Relaxed structures: In0.5625Ga0.4375As/In0.75Al0.25As0.9375Sb0.0625 on InAs(001)

Each layer is strained to the substrate's lattice, and an alloy is one quasirandom cell.

Bulk In0.75Al0.25As0.9375Sb0.0625, strained in its (001) plane (4 Al, 15 As, 12 In and 1 Sb atoms), relaxed in r2SCAN+rVV10:
32
Lattice="8.6069 0 0 0 8.6069 0 0 0 11.8272" pbc="T T T"
In 8.59 0.03 0.721
In 8.592 4.279 0.707
In 4.32 0.119 0.794
Al 4.322 4.187 0.781
As 2.238 4.267 2.126
As 6.371 4.281 2.154
As 2.134 0.019 2.275
As 6.473 0.011 2.303
In 2.154 2.2 3.747
In 2.17 6.394 3.727
In 6.437 6.396 3.732
In 6.451 2.203 3.753
As 0 2.269 5.241
As 4.302 2.251 5.271
As 8.596 6.343 5.264
As 4.314 6.351 5.296
In 8.583 0.03 6.649
In 4.324 0.013 6.682
Al 4.319 4.284 6.674
Al 8.589 4.276 6.653
As 2.139 4.283 7.929
As 6.467 4.188 8.02
As 2.143 0.02 8.127
As 6.46 0.118 8.217
In 2.082 6.401 9.497
In 6.52 6.408 9.499
In 2.168 2.211 9.583
Al 6.449 2.206 9.577
As 8.509 2.163 10.971
As 4.409 2.263 11.052
Sb 4.3 6.367 11.145
As 8.606 6.453 11.068

A superlattice of the two layers (5 Al, 47 As, 11 Ga, 32 In and 1 Sb atoms), relaxed in r2SCAN:
96
Lattice="8.6069 0 0 0 8.6069 0 0 0 34.8326" pbc="T T T"
Ga 4.316 4.327 0.775
In 8.591 4.337 0.759
In 4.315 8.581 0.825
In 8.588 8.56 0.791
As 2.242 4.391 2.145
As 6.363 4.312 2.206
As 2.141 8.503 2.307
As 6.459 8.605 2.367
In 2.161 2.2 3.638
Ga 6.435 2.212 3.611
Ga 2.171 6.39 3.596
Ga 6.434 6.403 3.598
As 8.602 6.347 4.897
As 4.305 6.363 4.929
As 4.417 2.246 5.038
As 8.485 2.256 5.011
Ga 4.342 4.342 6.367
Ga 8.564 4.341 6.356
In 4.341 8.571 6.396
In 8.561 8.567 6.386
As 2.147 4.306 7.626
As 6.457 4.41 7.748
As 2.155 0.009 7.835
As 6.442 8.501 7.957
In 2.166 6.395 9.244
In 2.169 2.223 9.256
In 6.444 2.213 9.268
Ga 6.442 6.393 9.252
As 8.498 6.432 10.625
As 4.414 6.335 10.69
As 0.006 2.16 10.751
As 4.305 2.274 10.813
In 4.345 8.57 12.142
Ga 4.351 4.346 12.187
In 8.571 4.34 12.203
In 8.561 8.558 12.193
As 2.259 4.419 13.541
As 2.175 8.489 13.623
As 6.358 4.304 13.671
As 6.425 0.001 13.754
In 2.196 2.175 14.967
Ga 6.412 2.177 15.034
Ga 2.204 6.428 14.989
Ga 6.41 6.432 15.022
As 0.01 6.447 16.249
As 8.524 2.154 16.333
As 4.3 6.373 16.393
As 4.387 2.235 16.472
Al 4.317 4.33 17.813
In 8.598 4.33 17.802
In 8.594 8.577 17.821
In 4.316 8.583 17.876
As 2.254 4.322 19.195
As 6.356 4.336 19.21
As 2.139 8.588 19.364
As 6.468 8.582 19.383
In 2.175 2.209 20.775
In 6.432 2.214 20.773
In 2.168 6.394 20.847
In 6.441 6.396 20.845
As 4.305 2.256 22.328
As 8.605 2.276 22.26
As 8.596 6.347 22.367
As 4.317 6.354 22.399
In 8.583 0.053 23.712
Al 4.321 4.278 23.749
Al 8.59 4.263 23.713
In 4.326 0.026 23.762
As 2.134 4.276 24.993
As 6.474 4.183 25.086
As 2.139 0.024 25.2
As 6.466 0.122 25.291
Al 6.455 2.211 26.644
In 2.08 6.394 26.567
In 6.523 6.402 26.571
In 2.162 2.215 26.652
As 8.508 2.168 28.043
As 4.41 2.28 28.101
As -0.001 6.446 28.15
Sb 4.301 6.348 28.217
In 8.588 0.036 29.619
In 4.322 0.13 29.64
In 8.59 4.27 29.624
Al 4.325 4.169 29.694
As 2.241 4.243 31.046
As 2.159 0.04 31.136
As 6.368 4.256 31.082
As 6.448 0.032 31.171
In 2.203 6.418 32.573
In 6.408 6.42 32.589
In 2.172 2.173 32.679
In 6.435 2.175 32.697
As 8.605 6.45 34.034
As 0.005 2.144 34.16
As 4.311 6.365 34.181
As 4.297 2.237 34.254
